Relaxed structures from a DFT study of Sb substituting for Si at the (112)[1-10] symmetric tilt grain boundary in C11b MoSi2

They can include metastable forms and reference structures, such as a clean host or a free molecule. Learned potentials proposed many of the starting structures, and made any amorphous part.

A periodic cell (Mo56SbSi111), relaxed in r2SCAN with the first 20 atoms held:
168
Lattice="9.056 0 0 4.528 9.0347 0 0 0 28.2001" pbc="T T T"
Mo 1.132 0.516 0
Mo 5.66 0.516 0
Mo 5.66 5.033 0
Mo 10.188 5.033 0
Si 3.396 4.014 1.13
Si 7.924 4.014 1.13
Si 7.924 8.532 1.13
Si 12.452 8.532 1.13
Si 5.66 2.734 1.343
Si 10.188 2.734 1.343
Si 5.66 7.251 1.343
Si 10.188 7.251 1.343
Si 5.66 2.734 26.857
Si 10.188 2.734 26.857
Si 5.66 7.251 26.857
Si 10.188 7.251 26.857
Si 3.396 4.014 27.07
Si 7.924 4.014 27.07
Si 7.924 8.532 27.07
Si 12.452 8.532 27.07
Mo 3.396 1.693 2.201
Mo 7.924 1.693 2.201
Mo 3.396 6.21 2.2
Mo 7.924 6.21 2.2
Si 1.132 0.559 2.744
Si 5.66 0.558 2.741
Si 5.66 5.076 2.742
Si 10.188 5.075 2.743
Si 3.395 3.956 3.553
Si 7.924 3.956 3.553
Si 7.923 8.474 3.554
Si 12.452 8.474 3.554
Mo 5.66 2.821 4.088
Mo 10.188 2.821 4.091
Mo 5.66 7.338 4.087
Mo 10.188 7.339 4.089
Si 3.395 1.702 4.74
Si 7.924 1.702 4.74
Si 3.395 6.219 4.737
Si 7.924 6.219 4.737
Si 1.131 0.554 5.412
Si 5.659 0.551 5.405
Si 5.659 5.068 5.405
Si 10.187 5.069 5.407
Mo 3.395 3.953 6.086
Mo 7.924 3.953 6.086
Mo 7.922 8.474 6.085
Mo 12.452 8.474 6.085
Si 5.659 2.831 6.691
Si 10.187 2.836 6.702
Si 5.659 7.354 6.682
Si 10.187 7.353 6.696
Si 3.394 1.684 7.389
Si 7.925 1.684 7.389
Si 3.393 6.205 7.386
Si 7.926 6.205 7.386
Mo 1.131 0.57 8.03
Mo 5.659 0.567 8.008
Mo 5.659 5.081 8.001
Mo 10.187 5.083 8.008
Si 3.394 3.97 8.68
Si 7.924 3.97 8.68
Si 7.924 8.492 8.691
Si 12.45 8.492 8.691
Si 5.659 2.821 9.342
Si 5.659 7.331 9.266
Si 10.187 7.333 9.344
Si 10.187 2.806 9.365
Mo 3.393 1.702 10.02
Mo 7.924 1.702 10.02
Mo 3.392 6.222 9.997
Mo 7.926 6.222 9.997
Si 5.659 0.554 10.529
Si 5.659 5.094 10.544
Si 10.187 5.077 10.536
Si 1.131 0.57 10.644
Si 3.39 3.967 11.334
Si 7.928 3.967 11.334
Si 7.901 8.494 11.356
Si 12.473 8.494 11.356
Mo 5.659 7.27 11.83
Mo 5.659 2.831 11.871
Mo 10.187 2.856 11.924
Mo 10.187 7.343 11.887
Si 3.459 1.779 12.69
Si 7.859 1.78 12.69
Si 3.341 6.277 12.707
Si 7.977 6.276 12.707
Si 5.659 0.509 12.954
Si 5.659 5.004 12.964
Si 10.187 5.032 12.974
Sb 1.131 1.139 14.1
Mo 3.397 4.014 14.1
Mo 7.919 4.014 14.1
Si 5.658 7.536 14.1
Mo 8.016 8.489 14.1
Mo 12.357 8.489 14.1
Si 5.659 0.509 15.246
Si 5.658 5.004 15.236
Si 10.187 5.032 15.226
Si 3.458 1.78 15.509
Si 7.859 1.78 15.509
Si 3.34 6.277 15.493
Si 7.977 6.276 15.493
Mo 5.659 2.831 16.329
Mo 10.187 2.856 16.276
Mo 10.187 7.343 16.312
Mo 5.659 7.27 16.37
Si 7.901 8.494 16.844
Si 12.472 8.494 16.843
Si 3.39 3.967 16.866
Si 7.928 3.967 16.866
Si 1.131 0.57 17.556
Si 5.659 0.554 17.671
Si 5.659 5.094 17.656
Si 10.187 5.077 17.664
Mo 3.393 1.702 18.18
Mo 7.925 1.702 18.18
Mo 3.392 6.222 18.203
Mo 7.926 6.222 18.203
Si 10.187 2.805 18.835
Si 5.659 2.821 18.858
Si 5.659 7.331 18.933
Si 10.187 7.333 18.856
Si 3.394 3.97 19.52
Si 7.924 3.97 19.52
Si 7.924 8.492 19.509
Si 12.45 8.492 19.509
Mo 1.131 0.57 20.17
Mo 5.659 0.567 20.192
Mo 5.659 5.081 20.199
Mo 10.187 5.083 20.192
Si 3.394 1.684 20.811
Si 7.925 1.684 20.811
Si 3.393 6.205 20.814
Si 7.926 6.205 20.814
Si 5.659 2.831 21.509
Si 10.187 2.836 21.497
Si 5.659 7.354 21.517
Si 10.187 7.353 21.503
Mo 3.395 3.954 22.114
Mo 7.924 3.954 22.114
Mo 7.922 8.475 22.115
Mo 12.452 8.474 22.115
Si 1.131 0.554 22.787
Si 5.659 0.551 22.795
Si 5.66 5.068 22.795
Si 10.187 5.069 22.793
Si 3.395 1.702 23.46
Si 7.924 1.702 23.46
Si 3.395 6.219 23.463
Si 7.924 6.219 23.462
Mo 5.66 2.821 24.112
Mo 10.188 2.821 24.108
Mo 5.66 7.338 24.113
Mo 10.188 7.339 24.111
Si 3.396 3.956 24.647
Si 7.924 3.956 24.647
Si 7.924 8.474 24.646
Si 12.452 8.474 24.646
Si 1.132 0.559 25.456
Si 5.66 0.558 25.458
Si 5.66 5.076 25.458
Si 10.188 5.075 25.457
Mo 3.396 1.693 25.999
Mo 7.924 1.693 25.999
Mo 3.396 6.21 26
Mo 7.924 6.21 26

A periodic cell (Mo56SbSi111), relaxed in r2SCAN with the first 20 atoms held:
168
Lattice="9.056 0 0 4.528 9.0347 0 0 0 28.2001" pbc="T T T"
Mo 1.132 0.516 0
Mo 5.66 0.516 0
Mo 5.66 5.033 0
Mo 10.188 5.033 0
Si 3.396 4.014 1.13
Si 7.924 4.014 1.13
Si 7.924 8.532 1.13
Si 12.452 8.532 1.13
Si 5.66 2.734 1.343
Si 10.188 2.734 1.343
Si 5.66 7.251 1.343
Si 10.188 7.251 1.343
Si 5.66 2.734 26.857
Si 10.188 2.734 26.857
Si 5.66 7.251 26.857
Si 10.188 7.251 26.857
Si 3.396 4.014 27.07
Si 7.924 4.014 27.07
Si 7.924 8.532 27.07
Si 12.452 8.532 27.07
Mo 3.396 1.692 2.198
Mo 7.924 1.692 2.198
Mo 3.396 6.209 2.198
Mo 7.924 6.209 2.198
Si 1.132 0.557 2.738
Si 5.66 0.557 2.738
Si 5.66 5.075 2.737
Si 10.188 5.075 2.737
Si 3.396 3.955 3.549
Si 7.924 3.955 3.549
Si 7.924 8.472 3.549
Si 12.452 8.473 3.55
Mo 5.66 2.82 4.084
Mo 10.188 2.82 4.084
Mo 5.66 7.337 4.085
Mo 10.188 7.337 4.085
Si 3.396 1.7 4.732
Si 7.923 1.7 4.734
Si 3.396 6.218 4.733
Si 7.924 6.217 4.733
Si 1.131 0.55 5.399
Si 5.659 0.55 5.399
Si 5.66 5.067 5.399
Si 10.187 5.067 5.399
Mo 3.395 3.953 6.077
Mo 7.923 3.953 6.078
Mo 7.923 8.47 6.077
Mo 12.451 8.471 6.079
Si 5.66 2.832 6.688
Si 10.187 2.832 6.688
Si 5.659 7.35 6.688
Si 10.187 7.35 6.688
Si 3.395 1.683 7.374
Si 7.923 1.683 7.383
Si 3.395 6.202 7.38
Si 7.923 6.199 7.38
Mo 1.133 0.564 8.002
Mo 5.657 0.564 8.001
Mo 5.659 5.082 8
Mo 10.187 5.082 8
Si 3.395 3.966 8.658
Si 7.923 3.962 8.665
Si 7.923 8.482 8.661
Si 12.451 8.489 8.668
Si 5.667 2.818 9.334
Si 10.179 2.818 9.334
Si 5.656 7.333 9.337
Si 10.189 7.333 9.337
Mo 3.395 1.7 9.986
Mo 7.923 1.694 9.993
Mo 3.394 6.219 9.998
Mo 7.923 6.21 9.989
Si 1.136 0.561 10.533
Si 5.654 0.561 10.533
Si 5.667 5.083 10.532
Si 10.178 5.083 10.532
Si 3.394 4.015 11.287
Si 7.922 3.975 11.33
Si 7.922 8.399 11.291
Si 12.45 8.461 11.315
Mo 5.698 2.839 11.871
Mo 10.147 2.84 11.871
Mo 5.658 7.336 11.887
Mo 10.186 7.336 11.887
Sb 3.395 1.744 12.817
Si 7.922 1.817 12.76
Si 3.394 6.298 12.773
Si 7.922 6.295 12.778
Si 0.958 0.464 12.975
Si 5.83 0.464 12.974
Si 5.662 5.024 12.975
Si 10.181 5.024 12.975
Mo 7.921 4.007 14.106
Mo 12.449 8.513 14.112
Mo 3.393 4.063 14.161
Mo 7.921 8.457 14.172
Si 1.167 0.505 15.233
Si 5.621 0.505 15.233
Si 5.654 5.029 15.244
Si 10.189 5.029 15.244
Si 7.922 1.781 15.472
Si 3.394 6.312 15.478
Si 7.922 6.279 15.482
Si 3.394 1.777 15.601
Mo 5.654 2.829 16.323
Mo 10.19 2.829 16.323
Mo 5.659 7.347 16.323
Mo 10.184 7.347 16.323
Si 3.394 3.98 16.883
Si 7.922 3.96 16.864
Si 7.922 8.467 16.882
Si 12.45 8.481 16.859
Si 1.122 0.56 17.673
Si 5.666 0.56 17.673
Si 5.66 5.081 17.674
Si 10.184 5.081 17.674
Mo 3.394 1.7 18.22
Mo 7.922 1.7 18.202
Mo 3.394 6.219 18.212
Mo 7.922 6.215 18.207
Si 5.659 2.818 18.864
Si 10.186 2.818 18.864
Si 5.657 7.335 18.864
Si 10.187 7.335 18.864
Si 3.395 3.97 19.534
Si 7.923 3.967 19.529
Si 7.923 8.485 19.533
Si 12.451 8.487 19.527
Mo 1.131 0.566 20.203
Mo 5.659 0.566 20.203
Mo 5.659 5.083 20.202
Mo 10.186 5.083 20.203
Si 3.395 1.685 20.828
Si 7.923 1.685 20.819
Si 3.395 6.204 20.82
Si 7.923 6.202 20.82
Si 5.659 2.834 21.511
Si 10.186 2.834 21.511
Si 5.659 7.352 21.511
Si 10.187 7.352 21.511
Mo 3.395 3.955 22.125
Mo 7.923 3.954 22.122
Mo 7.923 8.472 22.124
Mo 12.451 8.472 22.123
Si 1.131 0.551 22.801
Si 5.66 0.552 22.801
Si 5.659 5.069 22.801
Si 10.187 5.069 22.801
Si 3.395 1.702 23.468
Si 7.923 1.702 23.466
Si 3.395 6.22 23.467
Si 7.923 6.219 23.467
Mo 5.66 2.821 24.118
Mo 10.187 2.821 24.118
Mo 5.66 7.338 24.118
Mo 10.187 7.338 24.118
Si 3.396 3.957 24.651
Si 7.924 3.956 24.65
Si 7.923 8.473 24.651
Si 12.451 8.474 24.65
Si 1.132 0.558 25.461
Si 5.66 0.558 25.461
Si 5.66 5.076 25.461
Si 10.188 5.076 25.461
Mo 3.396 1.693 26.004
Mo 7.924 1.693 26.004
Mo 3.396 6.21 26.004
Mo 7.924 6.21 26.004

A periodic cell (Mo56SbSi111), relaxed in r2SCAN with the first 20 atoms held:
168
Lattice="9.056 0 0 4.528 9.0347 0 0 0 28.2001" pbc="T T T"
Mo 1.132 0.516 0
Mo 5.66 0.516 0
Mo 5.66 5.033 0
Mo 10.188 5.033 0
Si 3.396 4.014 1.13
Si 7.924 4.014 1.13
Si 7.924 8.532 1.13
Si 12.452 8.532 1.13
Si 5.66 2.734 1.343
Si 10.188 2.734 1.343
Si 5.66 7.251 1.343
Si 10.188 7.251 1.343
Si 5.66 2.734 26.857
Si 10.188 2.734 26.857
Si 5.66 7.251 26.857
Si 10.188 7.251 26.857
Si 3.396 4.014 27.07
Si 7.924 4.014 27.07
Si 7.924 8.532 27.07
Si 12.452 8.532 27.07
Mo 3.396 1.692 2.199
Mo 7.924 1.692 2.2
Mo 3.396 6.21 2.198
Mo 7.924 6.209 2.199
Si 1.132 0.558 2.738
Si 5.66 0.558 2.738
Si 5.66 5.075 2.738
Si 10.187 5.075 2.738
Si 3.396 3.955 3.544
Si 7.923 8.472 3.55
Si 7.923 3.955 3.551
Si 12.451 8.474 3.55
Mo 5.659 2.82 4.086
Mo 10.188 2.82 4.086
Mo 5.66 7.338 4.087
Mo 10.187 7.338 4.087
Si 3.395 1.7 4.733
Si 7.923 1.701 4.735
Si 3.395 6.219 4.732
Si 7.923 6.217 4.734
Si 1.13 0.55 5.402
Si 5.66 0.55 5.402
Si 5.66 5.068 5.399
Si 10.186 5.068 5.399
Mo 3.395 3.954 6.071
Mo 7.923 3.954 6.083
Mo 7.923 8.469 6.08
Mo 12.451 8.472 6.079
Si 5.662 2.831 6.69
Si 10.184 2.831 6.69
Si 5.66 7.351 6.691
Si 10.186 7.351 6.691
Si 3.395 1.673 7.378
Si 7.923 1.683 7.388
Si 3.395 6.213 7.383
Si 7.923 6.202 7.38
Mo 1.132 0.566 8.005
Mo 5.657 0.566 8.005
Mo 5.66 5.081 8.007
Mo 10.186 5.081 8.007
Si 3.395 3.957 8.592
Si 7.923 3.963 8.671
Si 7.923 8.476 8.672
Si 12.451 8.495 8.673
Si 5.669 2.809 9.35
Si 10.177 2.809 9.35
Si 5.649 7.347 9.341
Si 10.197 7.347 9.341
Mo 3.395 1.66 9.986
Mo 7.923 1.694 10.005
Mo 7.922 6.226 9.995
Mo 3.394 6.258 9.971
Si 1.128 0.556 10.547
Si 5.661 0.556 10.547
Si 5.745 5.115 10.527
Si 10.1 5.115 10.527
Si 7.922 3.946 11.349
Si 12.45 8.472 11.344
Sb 3.394 3.985 11.373
Si 7.922 8.47 11.35
Mo 5.708 2.8 11.916
Mo 10.136 2.8 11.916
Mo 5.657 7.336 11.899
Mo 10.188 7.336 11.899
Si 7.923 1.769 12.787
Si 7.923 6.313 12.776
Si 3.395 1.715 12.868
Si 3.395 6.36 12.857
Si 1.112 0.488 12.987
Si 5.676 0.488 12.987
Si 5.72 5.024 12.994
Si 10.124 5.024 12.994
Mo 7.922 4.003 14.108
Mo 7.922 8.511 14.12
Mo 12.45 8.533 14.126
Mo 3.394 4.002 14.169
Si 1.132 0.51 15.251
Si 5.657 0.51 15.251
Si 5.645 5.026 15.251
Si 10.199 5.026 15.252
Si 3.394 1.777 15.499
Si 7.923 1.79 15.473
Si 3.395 6.304 15.49
Si 7.923 6.294 15.476
Mo 5.657 2.829 16.324
Mo 10.188 2.829 16.324
Mo 5.658 7.347 16.321
Mo 10.187 7.347 16.321
Si 3.394 3.962 16.885
Si 7.922 3.962 16.865
Si 7.922 8.476 16.87
Si 12.45 8.482 16.871
Si 1.129 0.562 17.677
Si 5.66 0.562 17.677
Si 5.661 5.081 17.677
Si 10.184 5.081 17.677
Mo 3.395 1.699 18.207
Mo 7.923 1.701 18.206
Mo 3.395 6.218 18.21
Mo 7.923 6.217 18.205
Si 5.659 2.818 18.864
Si 10.186 2.818 18.864
Si 5.659 7.335 18.863
Si 10.187 7.335 18.863
Si 3.395 3.969 19.532
Si 7.923 3.969 19.528
Si 7.923 8.485 19.53
Si 12.451 8.487 19.529
Mo 1.131 0.566 20.202
Mo 5.659 0.566 20.202
Mo 5.659 5.083 20.203
Mo 10.187 5.083 20.203
Si 3.395 1.685 20.821
Si 7.923 1.686 20.819
Si 3.395 6.204 20.82
Si 7.923 6.203 20.819
Si 5.659 2.834 21.511
Si 10.187 2.834 21.511
Si 5.659 7.352 21.511
Si 10.187 7.352 21.511
Mo 3.395 3.955 22.123
Mo 7.923 3.955 22.122
Mo 7.923 8.472 22.122
Mo 12.451 8.472 22.123
Si 1.131 0.551 22.801
Si 5.66 0.551 22.801
Si 5.66 5.069 22.801
Si 10.187 5.069 22.801
Si 3.396 1.702 23.467
Si 7.924 1.702 23.466
Si 3.396 6.22 23.467
Si 7.923 6.219 23.466
Mo 5.66 2.821 24.117
Mo 10.188 2.821 24.117
Mo 5.66 7.338 24.117
Mo 10.188 7.338 24.117
Si 7.924 3.957 24.65
Si 3.396 3.957 24.65
Si 7.924 8.474 24.65
Si 12.452 8.474 24.65
Si 1.132 0.558 25.461
Si 5.66 0.558 25.461
Si 5.66 5.076 25.461
Si 10.188 5.076 25.461
Mo 3.396 1.693 26.003
Mo 7.924 1.693 26.003
Mo 3.396 6.21 26.004
Mo 7.924 6.21 26.003

A periodic cell (Mo56SbSi111), relaxed in r2SCAN with the first 20 atoms held:
168
Lattice="9.056 0 0 4.528 9.0347 0 0 0 28.2001" pbc="T T T"
Mo 1.132 0.516 0
Mo 5.66 0.516 0
Mo 5.66 5.033 0
Mo 10.188 5.033 0
Si 3.396 4.014 1.13
Si 7.924 4.014 1.13
Si 7.924 8.532 1.13
Si 12.452 8.532 1.13
Si 5.66 2.734 1.343
Si 10.188 2.734 1.343
Si 5.66 7.251 1.343
Si 10.188 7.251 1.343
Si 5.66 2.734 26.857
Si 10.188 2.734 26.857
Si 5.66 7.251 26.857
Si 10.188 7.251 26.857
Si 3.396 4.014 27.07
Si 7.924 4.014 27.07
Si 7.924 8.532 27.07
Si 12.452 8.532 27.07
Mo 3.396 1.692 2.198
Mo 7.923 1.692 2.198
Mo 3.396 6.21 2.199
Mo 7.923 6.21 2.199
Si 1.132 0.557 2.732
Si 5.66 0.557 2.737
Si 5.66 5.074 2.735
Si 10.188 5.076 2.737
Si 3.396 3.957 3.55
Si 7.923 3.957 3.55
Si 7.924 8.473 3.549
Si 12.451 8.473 3.549
Mo 5.66 2.82 4.086
Mo 10.188 2.822 4.08
Mo 5.66 7.337 4.082
Mo 10.188 7.338 4.085
Si 3.396 1.702 4.732
Si 7.923 1.702 4.732
Si 3.395 6.219 4.733
Si 7.924 6.219 4.733
Si 5.659 0.55 5.401
Si 1.131 0.552 5.382
Si 5.659 5.066 5.398
Si 10.187 5.07 5.4
Mo 3.396 3.957 6.081
Mo 7.923 3.957 6.081
Mo 7.925 8.47 6.079
Mo 12.45 8.47 6.079
Si 5.659 2.828 6.685
Si 10.187 2.837 6.678
Si 5.659 7.348 6.674
Si 10.187 7.355 6.691
Si 3.399 1.689 7.38
Si 7.92 1.688 7.38
Si 3.392 6.201 7.383
Si 7.926 6.201 7.383
Mo 1.131 0.569 7.949
Mo 5.659 0.564 8.007
Mo 5.659 5.074 8
Mo 10.187 5.09 8.01
Si 3.404 3.974 8.676
Si 7.914 3.974 8.677
Si 7.938 8.48 8.666
Si 12.436 8.48 8.666
Si 5.659 2.829 9.344
Si 10.187 2.895 9.32
Si 5.659 7.241 9.294
Si 10.187 7.334 9.355
Mo 3.432 1.723 9.995
Mo 7.886 1.723 9.995
Mo 3.396 6.216 10.012
Mo 7.922 6.216 10.012
Si 5.659 0.569 10.545
Sb 1.131 0.534 10.57
Si 5.659 5.066 10.557
Si 10.187 5.092 10.562
Si 3.398 3.965 11.362
Si 7.919 3.965 11.363
Si 8 8.436 11.394
Si 12.373 8.436 11.394
Mo 5.658 2.823 11.899
Mo 10.186 2.862 11.926
Mo 5.658 7.301 11.936
Mo 10.187 7.332 11.912
Si 3.397 1.787 12.782
Si 7.92 1.787 12.782
Si 3.403 6.285 12.79
Si 7.915 6.285 12.79
Si 5.659 0.506 12.989
Si 5.659 5.001 12.995
Si 10.187 5.035 12.999
Si 1.13 0.475 13.123
Mo 3.393 4.003 14.116
Mo 7.923 4.003 14.116
Mo 7.927 8.518 14.113
Mo 12.445 8.518 14.113
Si 5.658 0.507 15.249
Si 1.13 0.52 15.332
Si 5.659 5.026 15.253
Si 10.186 5.024 15.255
Si 3.402 1.788 15.469
Si 7.916 1.788 15.469
Si 3.394 6.301 15.47
Si 7.924 6.301 15.47
Mo 5.659 2.828 16.321
Mo 10.187 2.831 16.331
Mo 5.659 7.342 16.328
Mo 10.187 7.346 16.321
Si 3.395 3.962 16.868
Si 7.923 3.962 16.868
Si 7.924 8.476 16.872
Si 12.45 8.476 16.872
Si 1.131 0.561 17.711
Si 5.659 0.564 17.676
Si 5.659 5.079 17.678
Si 10.187 5.083 17.679
Mo 3.396 1.699 18.209
Mo 7.923 1.699 18.209
Mo 3.395 6.217 18.208
Mo 7.923 6.217 18.207
Si 5.659 2.817 18.864
Si 10.187 2.822 18.868
Si 5.659 7.33 18.869
Si 10.187 7.336 18.863
Si 3.396 3.969 19.53
Si 7.923 3.969 19.53
Si 7.925 8.485 19.532
Si 12.45 8.485 19.532
Mo 1.131 0.566 20.211
Mo 5.659 0.565 20.203
Mo 5.659 5.082 20.204
Mo 10.187 5.083 20.204
Si 3.396 1.686 20.822
Si 7.923 1.686 20.822
Si 3.395 6.203 20.82
Si 7.924 6.203 20.82
Si 5.66 2.834 21.512
Si 10.187 2.835 21.514
Si 5.66 7.351 21.514
Si 10.188 7.352 21.512
Mo 3.396 3.955 22.124
Mo 7.923 3.955 22.124
Mo 7.924 8.472 22.124
Mo 12.451 8.472 22.124
Si 1.132 0.551 22.806
Si 5.66 0.551 22.802
Si 5.66 5.068 22.802
Si 10.188 5.069 22.802
Si 3.396 1.702 23.468
Si 7.923 1.702 23.468
Si 3.396 6.219 23.468
Si 7.924 6.219 23.468
Mo 5.66 2.821 24.118
Mo 10.188 2.821 24.119
Mo 5.66 7.338 24.119
Mo 10.188 7.338 24.119
Si 3.396 3.956 24.651
Si 7.924 3.956 24.651
Si 7.924 8.473 24.651
Si 12.452 8.473 24.651
Si 1.132 0.558 25.463
Si 5.66 0.558 25.462
Si 5.66 5.075 25.462
Si 10.188 5.076 25.462
Mo 3.396 1.693 26.004
Mo 7.924 1.693 26.004
Mo 3.396 6.21 26.004
Mo 7.924 6.21 26.004

A slab (Mo56SbSi111), relaxed in r2SCAN with the first 20 atoms held:
168
Lattice="9.056 0 0 4.528 9.0347 0 0 0 40.27" pbc="T T F"
Si 5.659 2.78 17.809
Si 10.187 2.78 17.809
Si 5.659 7.297 17.809
Si 10.187 7.297 17.809
Si 3.395 4.061 18.023
Si 7.923 4.061 18.023
Si 7.923 8.578 18.023
Si 12.451 8.578 18.023
Mo 1.131 0.563 19.155
Mo 5.659 0.563 19.155
Mo 5.659 5.081 19.155
Mo 10.187 5.081 19.155
Si 3.395 4.065 20.284
Si 7.923 4.065 20.284
Si 7.923 8.582 20.284
Si 12.451 8.582 20.284
Si 5.659 2.782 20.499
Si 10.187 2.782 20.499
Si 5.659 7.3 20.499
Si 10.187 7.3 20.499
Si 3.396 2.139 6.498
Si 7.924 2.138 6.498
Si 3.396 6.656 6.498
Si 7.924 6.656 6.498
Mo 5.66 2.809 7.292
Mo 10.188 2.809 7.292
Mo 5.66 7.326 7.292
Mo 10.188 7.326 7.292
Si 3.396 3.993 7.931
Si 7.924 3.993 7.931
Si 7.924 8.51 7.931
Si 12.452 8.51 7.931
Si 1.132 0.597 8.425
Si 5.66 0.597 8.425
Si 5.66 5.114 8.425
Si 10.188 5.114 8.425
Mo 3.396 1.732 9.191
Mo 7.924 1.732 9.191
Mo 3.396 6.249 9.191
Mo 7.924 6.249 9.191
Si 5.66 2.846 9.805
Si 10.188 2.846 9.805
Si 5.66 7.363 9.805
Si 10.188 7.363 9.805
Si 3.396 3.993 10.471
Si 7.924 3.993 10.471
Si 7.924 8.511 10.471
Si 12.452 8.511 10.471
Mo 1.132 0.601 11.131
Mo 5.66 0.601 11.131
Mo 5.66 5.118 11.131
Mo 10.188 5.118 11.131
Si 3.396 1.725 11.763
Si 7.924 1.725 11.763
Si 3.396 6.242 11.763
Si 7.924 6.242 11.763
Si 5.66 2.868 12.448
Si 10.188 2.868 12.448
Si 5.66 7.385 12.448
Si 10.188 7.385 12.448
Mo 3.396 3.997 13.074
Mo 7.924 3.997 13.074
Mo 7.924 8.514 13.074
Mo 12.452 8.514 13.074
Si 1.131 0.598 13.729
Si 5.659 0.598 13.729
Si 5.659 5.115 13.729
Si 10.187 5.115 13.729
Si 3.395 1.743 14.412
Si 7.923 1.743 14.412
Si 3.395 6.26 14.412
Si 7.923 6.26 14.412
Mo 5.659 2.866 15.064
Mo 10.187 2.866 15.064
Mo 5.659 7.384 15.064
Mo 10.187 7.384 15.064
Si 3.395 4.001 15.598
Si 7.923 4.001 15.598
Si 7.923 8.519 15.598
Si 12.451 8.519 15.598
Si 1.131 0.605 16.402
Si 5.659 0.605 16.402
Si 5.659 5.122 16.402
Si 10.187 5.122 16.402
Mo 3.395 1.738 16.955
Mo 7.923 1.738 16.955
Mo 3.395 6.256 16.955
Mo 7.923 6.256 16.955
Mo 3.395 1.742 21.355
Mo 7.923 1.742 21.355
Mo 3.395 6.259 21.355
Mo 7.923 6.259 21.355
Si 1.131 0.607 21.902
Si 5.659 0.607 21.902
Si 5.659 5.125 21.902
Si 10.187 5.125 21.902
Si 3.395 4.005 22.709
Si 7.923 4.005 22.709
Si 7.923 8.522 22.709
Si 12.451 8.522 22.709
Mo 5.659 2.87 23.245
Mo 10.187 2.87 23.245
Mo 5.659 7.387 23.245
Mo 10.187 7.387 23.245
Si 3.395 1.75 23.896
Si 7.923 1.75 23.896
Si 3.395 6.267 23.896
Si 7.923 6.267 23.896
Si 1.131 0.601 24.572
Si 5.659 0.602 24.571
Si 5.659 5.12 24.573
Si 10.187 5.12 24.573
Mo 3.395 4.004 25.239
Mo 7.923 4.004 25.239
Mo 7.922 8.521 25.238
Mo 12.451 8.521 25.238
Si 5.659 2.881 25.858
Si 10.186 2.881 25.859
Si 5.659 7.399 25.861
Si 10.187 7.398 25.859
Si 3.395 1.734 26.543
Si 7.923 1.734 26.543
Si 3.395 6.251 26.544
Si 7.923 6.251 26.544
Mo 1.131 0.614 27.178
Mo 5.659 0.613 27.173
Mo 5.659 5.133 27.176
Mo 10.187 5.133 27.176
Si 3.394 4.007 27.837
Si 7.923 4.007 27.837
Si 7.923 8.523 27.836
Si 12.451 8.523 27.836
Si 5.659 2.859 28.496
Si 10.187 2.861 28.502
Si 5.659 7.375 28.509
Si 10.187 7.376 28.5
Mo 3.392 1.737 29.134
Mo 7.926 1.737 29.134
Mo 3.4 6.255 29.14
Mo 7.918 6.255 29.14
Si 1.131 0.614 29.787
Si 5.659 0.614 29.782
Si 5.659 5.129 29.791
Si 10.187 5.128 29.793
Si 3.394 3.984 30.464
Si 7.924 3.984 30.464
Si 7.926 8.504 30.465
Si 12.447 8.503 30.465
Mo 5.659 2.87 31.062
Mo 10.187 2.869 31.078
Mo 5.659 7.386 31.114
Mo 10.187 7.381 31.066
Si 3.394 1.735 31.835
Si 7.923 1.735 31.834
Si 3.388 6.256 31.836
Si 7.93 6.256 31.836
Si 1.131 0.593 32.335
Si 5.659 0.617 32.312
Si 5.659 5.117 32.337
Si 10.187 5.134 32.341
Mo 3.394 3.937 32.973
Mo 7.923 3.937 32.972
Mo 7.961 8.492 32.959
Mo 12.412 8.493 32.959
Si 5.659 3.252 33.757
Si 10.186 3.287 33.776
Si 10.187 7.805 33.762
Sb 5.658 7.727 34.169
